Relaxed surfaces of GaSe (R3m)

Miller indices refer to the conventional cell with roughly a = 3.8 Å, c = 26.1 Å. A slab's termination, or an adsorbate's site, needn't be the most stable one. Unless it was free, the lattice is the bulk crystal's, which may come from another functional.

A (0001) slab (2 Ga and 2 Se atoms), relaxed in r2SCAN:
4
Lattice="3.7971 0 0 -1.8986 3.2884 0 0 0 18.6437" pbc="T T F"
Se 0 0 6.961
Ga 0 2.192 8.101
Ga 0 2.192 10.542
Se 0 0 11.683

A (0001) slab with H added as an adsorbate (6 Ga, 1 H and 6 Se atoms, net moment 1 μB), relaxed in r2SCAN with the first 6 atoms held:
13
Lattice="0 6.5768 0 -5.6957 3.2884 0 0 0 18.6437" pbc="T T F"
Se 0 0 5.711
Se -1.899 3.288 5.711
Se -3.797 6.577 5.711
Ga -3.797 2.192 6.851
Ga 0 2.192 6.851
Ga -1.899 5.481 6.851
Ga -3.664 2.261 9.304
Ga -1.829 5.521 9.272
Ga -5.57 5.562 9.304
Se -1.776 3.338 10.442
Se -3.693 6.659 10.442
Se -5.397 3.461 10.665
H -4.334 4.074 11.604

A (0001) slab with H added as an adsorbate (6 Ga, 1 H and 6 Se atoms, net moment 1 μB), relaxed in r2SCAN with the first 6 atoms held:
13
Lattice="0 6.5768 0 -5.6957 3.2884 0 0 0 18.6437" pbc="T T F"
Se 0 0 5.711
Se -1.899 3.288 5.711
Se -3.797 6.577 5.711
Ga -3.797 2.192 6.851
Ga 0 2.192 6.851
Ga -1.899 5.481 6.851
Ga -3.797 2.193 9.291
Ga 0 2.192 9.291
Ga -1.898 5.48 9.291
Se 0 0.001 10.433
Se -1.898 3.288 10.433
Se -3.798 6.577 10.432
H -5.638 5.508 12.509

A (0001) slab with H added as an adsorbate (6 Ga, 1 H and 6 Se atoms, net moment 1 μB), relaxed in r2SCAN with the first 6 atoms held:
13
Lattice="0 6.5768 0 -5.6957 3.2884 0 0 0 18.6437" pbc="T T F"
Se 0 0 5.711
Se -1.899 3.288 5.711
Se -3.797 6.577 5.711
Ga -3.797 2.192 6.851
Ga 0 2.192 6.851
Ga -1.899 5.481 6.851
H -2.378 1.374 8.185
Ga -5.627 5.429 9.295
Ga -1.821 5.444 9.295
Ga -3.516 8.605 9.359
Se -5.56 9.785 10.359
Se -1.761 3.267 10.509
Se -3.712 6.465 10.508

A (0001) slab (6 Ga and 6 Se atoms), relaxed in r2SCAN with the first 6 atoms held:
12
Lattice="0 6.5768 0 -5.6957 3.2884 0 0 0 18.6437" pbc="T T F"
Se 0 0 5.711
Se -1.899 3.288 5.711
Se -3.797 6.577 5.711
Ga -3.797 2.192 6.851
Ga 0 2.192 6.851
Ga -1.899 5.481 6.851
Ga -3.796 2.192 9.29
Ga -5.695 5.482 9.29
Ga -1.897 5.482 9.289
Se -5.694 3.289 10.432
Se -1.899 3.289 10.431
Se -3.797 6.577 10.431

A (0001) slab (2 Ga and 2 Se atoms), relaxed in RPBE:
4
Lattice="3.7971 0 0 -1.8986 3.2884 0 0 0 18.7448" pbc="T T F"
Se 0 0 6.926
Ga 0 2.192 8.126
Ga 0 2.192 10.618
Se 0 0 11.818

A (0001) slab with H added as an adsorbate (6 Ga, 1 H and 6 Se atoms, net moment 0.3 μB), relaxed in RPBE with the first 6 atoms held:
13
Lattice="0 6.5768 0 -5.6957 3.2884 0 0 0 18.7448" pbc="T T F"
Se 0 0 5.676
Se -1.899 3.288 5.676
Se -3.797 6.577 5.676
Ga -3.797 2.192 6.876
Ga 0 2.192 6.876
Ga -1.899 5.481 6.876
Ga -3.458 2.12 9.345
Ga -5.595 5.821 9.343
Ga -1.929 5.467 9.372
Se -5.529 3.391 10.379
Se -1.792 3.375 10.707
Se -3.673 6.634 10.705
H -5.434 3.446 11.898

A (0001) slab with H added as an adsorbate (6 Ga, 1 H and 6 Se atoms, net moment 0.3 μB), relaxed in RPBE with the first 6 atoms held:
13
Lattice="0 6.5768 0 -5.6957 3.2884 0 0 0 18.7448" pbc="T T F"
Se 0 0 5.676
Se -1.899 3.288 5.676
Se -3.797 6.577 5.676
Ga -3.797 2.192 6.876
Ga 0 2.192 6.876
Ga -1.899 5.481 6.876
Ga -1.897 5.476 9.322
Ga -3.801 8.767 9.322
Ga -0.011 2.184 9.464
Se -2.02 3.352 10.558
Se -0.002 6.437 10.561
Se -3.68 6.64 10.556
H -5.658 5.503 11.187

A (0001) slab with H added as an adsorbate (6 Ga, 1 H and 6 Se atoms, net moment 0.3 μB), relaxed in RPBE with the first 6 atoms held:
13
Lattice="0 6.5768 0 -5.6957 3.2884 0 0 0 18.7448" pbc="T T F"
Se 0 0 5.676
Se -1.899 3.288 5.676
Se -3.797 6.577 5.676
Ga -3.797 2.192 6.876
Ga 0 2.192 6.876
Ga -1.899 5.481 6.876
H -2.132 1.231 8.319
Ga -5.625 5.401 9.379
Ga -1.797 5.451 9.38
Ga -3.393 8.534 9.38
Se -5.499 9.749 10.44
Se -3.682 6.446 10.648
Se -1.729 3.249 10.651

A (0001) slab (6 Ga and 6 Se atoms), relaxed in RPBE with the first 6 atoms held:
12
Lattice="0 6.5768 0 -5.6957 3.2884 0 0 0 18.7448" pbc="T T F"
Se 0 0 5.676
Se -1.899 3.288 5.676
Se -3.797 6.577 5.676
Ga -3.797 2.192 6.876
Ga 0 2.192 6.876
Ga -1.899 5.481 6.876
Ga -0.006 2.189 9.37
Ga -1.9 5.479 9.368
Ga -3.802 8.765 9.37
Se -1.903 3.286 10.569
Se -3.801 6.573 10.569
Se -0.006 6.572 10.57
